Relaxed crystal structures

BaCuNbS4 (I-4), relaxed in r2SCAN:
{"group": "I-4", "cell": {"a": 7.868, "c": 5.538}, "sites": [["Nb", "2a", 0, 0, 0], ["Cu", "2b", 0, 0, 0.5], ["Ba", "2c", 0, 0.5, 0.25], ["S", "8g", 0.1964, 0.1264, 0.2459]]}

LiCu2NbS4 (I-4), relaxed in r2SCAN:
{"group": "I-4", "cell": {"a": 5.537, "c": 11.392}, "sites": [["Nb", "2a", 0, 0, 0], ["Cu", "4f", 0, 0.5, -0.0038], ["Li", "2c", 0, 0.5, 0.25], ["S", "8g", 0.2415, 0.2484, 0.1118]]}

LiCu2NbS4 (I-4), relaxed in r2SCAN:
{"group": "I-4", "cell": {"a": 5.363, "c": 10.818}, "sites": [["Cu", "2a", 0, 0, 0], ["Cu", "2c", 0, 0.5, 0.25], ["Li", "2b", 0, 0, 0.5], ["Nb", "2d", 0, 0.5, 0.75], ["S", "8g", 0.24, 0.2407, 0.8717]]}

Cu2MgZrS4 (I-4), relaxed in r2SCAN:
{"group": "I-4", "cell": {"a": 5.44, "c": 11.165}, "sites": [["Cu", "2a", 0, 0, 0], ["Cu", "2c", 0, 0.5, 0.25], ["Mg", "2b", 0, 0, 0.5], ["Zr", "2d", 0, 0.5, 0.75], ["S", "8g", 0.249, 0.2311, 0.875]]}

CuNbPtS4 (I-4), relaxed in r2SCAN:
{"group": "I-4", "cell": {"a": 7.526, "c": 5.648}, "sites": [["Nb", "2a", 0, 0, 0], ["Cu", "2b", 0, 0, 0.5], ["Pt", "2d", 0, 0.5, 0.75], ["S", "8g", 0.2129, 0.1129, 0.2558]]}

CuScSiS4 (I-4), relaxed in r2SCAN:
{"group": "I-4", "cell": {"a": 5.651, "c": 9.666}, "sites": [["Cu", "2a", 0, 0, 0], ["Sc", "2b", 0, 0, 0.5], ["Si", "2c", 0, 0.5, 0.25], ["S", "8g", 0.2131, 0.2616, 0.1331]]}

Cu3NbS4 (I-4), relaxed in r2SCAN:
{"group": "I-4", "cell": {"a": 5.558, "c": 10.416}, "sites": [["Nb", "2a", 0, 0, 0], ["Cu", "4f", 0, 0.5, -0.0025], ["Cu", "2c", 0, 0.5, 0.25], ["S", "8g", 0.2405, 0.2476, 0.1232]]}

RaCuNbS4 (I-4), relaxed in r2SCAN:
{"group": "I-4", "cell": {"a": 7.988, "c": 5.52}, "sites": [["Nb", "2a", 0, 0, 0], ["Cu", "2b", 0, 0, 0.5], ["Ra", "2c", 0, 0.5, 0.25], ["S", "8g", 0.1974, 0.1194, 0.2458]]}

Li2CuNbS4 (I-4), relaxed in r2SCAN:
{"group": "I-4", "cell": {"a": 5.58, "c": 10.571}, "sites": [["Cu", "2a", 0, 0, 0], ["Li", "2c", 0, 0.5, 0.25], ["Li", "2b", 0, 0, 0.5], ["Nb", "2d", 0, 0.5, 0.75], ["S", "8g", 0.2253, 0.2521, 0.8757]]}

AgCuAl2S4 (Pc), relaxed in r2SCAN:
{"group": "Pc", "cell": {"a": 6.547, "b": 7.767, "c": 6.501, "beta": 107.1}, "sites": [["Cu", "2a", 0, 0.8806, 0], ["Ag", "2a", 0.5203, 0.3716, 0.5241], ["Al", "2a", 0.5053, 0.8802, 0.5074], ["Al", "2a", 0.0104, 0.3693, 0.0067], ["S", "2a", 0.8707, 0.1299, 0.1231], ["S", "2a", 0.9188, 0.6192, 0.1416], ["S", "2a", 0.3679, 0.6466, 0.6183], ["S", "2a", 0.374, 0.1048, 0.6463]]}

AgCuAl2S4 (Pc), relaxed in r2SCAN:
{"group": "Pn", "cell": {"a": 7.69, "b": 6.527, "c": 6.305, "beta": 90.19}, "sites": [["Cu", "2a", 0.625, 0.84, 0], ["Ag", "2a", 0.8748, 0.3403, 0.0091], ["Al", "2a", 0.1249, 0.8298, -0.0046], ["Al", "2a", 0.3737, 0.3199, -0.0043], ["S", "2a", 0.1076, 0.835, 0.3547], ["S", "2a", 0.3768, 0.2976, 0.355], ["S", "2a", 0.6407, 0.8476, 0.3649], ["S", "2a", 0.8716, 0.343, 0.4075]]}
